Relaxed crystal structures

MgSiTe3 (R-3), relaxed in r2SCAN+rVV10:
{"group": "R-3", "cell": {"a": 7.106, "c": 19.76}, "sites": [["Mg", "6c", 0, 0, 0.3336], ["Si", "6c", 0, 0, 0.059], ["Te", "18f", 0.3417, 0.0012, 0.092]]}

MgSiTe3 (P-1), relaxed in r2SCAN+rVV10:
{"group": "P-1", "cell": {"a": 7.107, "b": 7.105, "c": 7.493, "alpha": 115.58, "beta": 88.5, "gamma": 119.15}, "sites": [["Mg", "2i", 0.3323, 0.6709, 0.0012], ["Si", "2i", 0.0492, 0.1062, 0.1767], ["Te", "2i", 0.4127, 0.1593, 0.2765], ["Te", "2i", 0.068, 0.5014, 0.2741], ["Te", "2i", 0.7345, 0.8218, 0.272]]}

MgSiTe3 (P-1), relaxed in PBEsol:
{"group": "P-1", "cell": {"a": 7.045, "b": 7.043, "c": 7.471, "alpha": 116.27, "beta": 89.32, "gamma": 119.3}, "sites": [["Mg", "2i", 0.3332, 0.6696, 0.0022], ["Si", "2i", 0.0543, 0.112, 0.1793], ["Te", "2i", 0.4263, 0.1727, 0.2832], ["Te", "2i", 0.0779, 0.5161, 0.2821], ["Te", "2i", 0.7431, 0.8319, 0.2825]]}

CaSiTe3 (R-3), relaxed in r2SCAN+rVV10:
{"group": "R-3", "cell": {"a": 7.445, "c": 20.001}, "sites": [["Ca", "6c", 0, 0, 0.327], ["Si", "6c", 0, 0, 0.06], ["Te", "18f", 0.3136, -0.0169, 0.0958]]}

CaPTe3 (R-3), relaxed in r2SCAN+rVV10:
{"group": "R-3", "cell": {"a": 7.322, "c": 21.419}, "sites": [["Ca", "6c", 0, 0, 0.3167], ["P", "6c", 0, 0, 0.0528], ["Te", "18f", 0.2903, -0.0497, 0.0887]]}

CaYSi2Te6 (R3), relaxed in r2SCAN+rVV10:
{"group": "R3", "cell": {"a": 7.37, "c": 20.722}, "sites": [["Ca", "3a", 0, 0, 0.331], ["Y", "3a", 0, 0, 0.6648], ["Si", "3a", 0, 0, 0.0541], ["Si", "3a", 0, 0, 0.9419], ["Te", "9b", 0.3317, 0.0106, 0.0899], ["Te", "9b", 0.6798, 0.0125, 0.906]]}

SrYSi2Te6 (R3), relaxed in r2SCAN+rVV10:
{"group": "R3", "cell": {"a": 7.501, "c": 20.883}, "sites": [["Sr", "3a", 0, 0, 0.328], ["Y", "3a", 0, 0, 0.6638], ["Si", "3a", 0, 0, 0.0522], ["Si", "3a", 0, 0, 0.9402], ["Te", "9b", 0.332, 0.0252, 0.0886], ["Te", "9b", 0.6973, 0.0325, 0.9039]]}

CaLaSi2Te6 (R3), relaxed in r2SCAN+rVV10:
{"group": "R3", "cell": {"a": 7.503, "c": 20.88}, "sites": [["Ca", "3a", 0, 0, 0.329], ["La", "3a", 0, 0, 0.6774], ["Si", "3a", 0, 0, 0.0591], ["Si", "3a", 0, 0, 0.946], ["Te", "9b", 0.3053, -0.0254, 0.0958], ["Te", "9b", 0.6888, 0.0163, 0.9099]]}

LiAl2Te4 (P-3m1), relaxed in r2SCAN+rVV10:
{"group": "P-3m1", "cell": {"a": 4.087, "c": 14.354}, "sites": [["Li", "1a", 0, 0, 0], ["Te", "2d", "1/3", "2/3", 0.1114], ["Al", "2d", "1/3", "2/3", 0.2875], ["Te", "2d", "1/3", "2/3", 0.6256]]}

Zn2ScTe4 (P-3m1), relaxed in r2SCAN+rVV10:
{"group": "P-3m1", "cell": {"a": 4.184, "c": 13.572}, "sites": [["Sc", "1a", 0, 0, 0], ["Te", "2d", "1/3", "2/3", 0.1198], ["Zn", "2d", "1/3", "2/3", 0.3148], ["Te", "2d", "1/3", "2/3", 0.6137]]}

Zn4ScTe6 (P-3m1), relaxed in r2SCAN:
{"group": "P-3m1", "cell": {"a": 4.278, "c": 20.247}, "sites": [["Sc", "1a", 0, 0, 0], ["Te", "2d", "1/3", "2/3", 0.0789], ["Zn", "2d", "1/3", "2/3", 0.2098], ["Te", "2c", 0, 0, 0.254], ["Zn", "2c", 0, 0, 0.3854], ["Te", "2d", "1/3", "2/3", 0.5698]]}

YMg4Te6 (P-3m1), relaxed in r2SCAN:
{"group": "P-3m1", "cell": {"a": 4.555, "c": 21.129}, "sites": [["Y", "1a", 0, 0, 0], ["Te", "2d", "1/3", "2/3", 0.0782], ["Mg", "2d", "1/3", "2/3", 0.2108], ["Te", "2c", 0, 0, 0.2549], ["Mg", "2c", 0, 0, 0.3882], ["Te", "2d", "1/3", "2/3", 0.5696]]}

Be4ScTe6 (P-3m1), relaxed in r2SCAN:
{"group": "P-3m1", "cell": {"a": 4.033, "c": 19.339}, "sites": [["Sc", "1a", 0, 0, 0], ["Te", "2d", "1/3", "2/3", 0.0882], ["Be", "2d", "1/3", "2/3", 0.2159], ["Te", "2c", 0, 0, 0.256], ["Be", "2c", 0, 0, 0.3845], ["Te", "2d", "1/3", "2/3", 0.5774]]}

Zn4ScTe6 (C2/m), relaxed in r2SCAN+rVV10:
{"group": "C2/m", "cell": {"a": 7.398, "b": 4.272, "c": 20.122, "beta": 93.17}, "sites": [["Zn", "4i", 0.0352, 0, 0.3848], ["Zn", "4i", 0.3014, 0, 0.79], ["Sc", "2a", 0, 0, 0], ["Te", "4i", 0.0388, 0, 0.254], ["Te", "4i", 0.3215, 0, 0.921], ["Te", "4i", 0.3795, 0, 0.4292]]}

Zn4HfTe6 (P-3m1), relaxed in r2SCAN:
{"group": "P-3m1", "cell": {"a": 4.199, "c": 21.648}, "sites": [["Zn", "2c", 0, 0, 0.3716], ["Zn", "2d", "1/3", "2/3", 0.2047], ["Hf", "1a", 0, 0, 0], ["Te", "2c", 0, 0, 0.244], ["Te", "2d", "1/3", "2/3", 0.0761], ["Te", "2d", "1/3", "2/3", 0.5844]]}

Zn2ScTe4 (C2/m), relaxed in r2SCAN+rVV10:
{"group": "C2/m", "cell": {"a": 7.372, "b": 4.259, "c": 13.556, "beta": 105.87}, "sites": [["Zn", "4i", 0.4612, 0, 0.3226], ["Sc", "2a", 0, 0, 0], ["Te", "4i", 0.1662, 0, 0.6088], ["Te", "4i", 0.3956, 0, 0.1218]]}

CaYSi2Te6 (P-1), relaxed in r2SCAN+rVV10:
{"group": "P-1", "cell": {"a": 10.06, "b": 8.175, "c": 7.418, "alpha": 91.81, "beta": 92.56, "gamma": 89.42}, "sites": [["Ca", "2i", 0.2516, 0.377, 0.9483], ["Y", "2i", 0.251, 0.8809, 0.5227], ["Si", "2i", 0.0614, 0.397, 0.4294], ["Si", "2i", 0.4374, 0.9048, 0.0684], ["Te", "2i", 0.272, 0.5306, 0.3462], ["Te", "2i", 0.9195, 0.2871, 0.1664], ["Te", "2i", 0.0636, 0.1763, 0.6557], ["Te", "2i", 0.2225, 0.0404, 0.1488], ["Te", "2i", 0.5595, 0.8122, 0.3483], ["Te", "2i", 0.4229, 0.6838, 0.8248]]}

CaYSi2Te6 (P21), relaxed in r2SCAN+rVV10:
{"group": "P2_1", "cell": {"a": 10.19, "b": 8.104, "c": 7.393, "beta": 91.38}, "sites": [["Ca", "2a", -0.0126, 0.379, 0.6909], ["Y", "2a", 0.5007, 0.628, 0.7757], ["Si", "2a", 0.814, 0.4035, 0.1741], ["Si", "2a", 0.6931, 0.6057, 0.3158], ["Te", "2a", 0.0245, 0.5324, 0.0858], ["Te", "2a", 0.6694, 0.3091, 0.9118], ["Te", "2a", 0.8067, 0.1744, 0.3991], ["Te", "2a", 0.4781, 0.4754, 0.3929], ["Te", "2a", 0.8058, 0.7015, 0.599], ["Te", "2a", 0.6696, 0.8275, 0.0768]]}

CaYSi2Te6 (P312), relaxed in r2SCAN+rVV10:
{"group": "P312", "cell": {"a": 7.349, "c": 6.971}, "sites": [["Ca", "1c", "1/3", "2/3", 0], ["Y", "1e", "2/3", "1/3", 0], ["Si", "2g", 0, 0, 0.1663], ["Te", "6l", 0.3328, 0.0112, 0.2748]]}
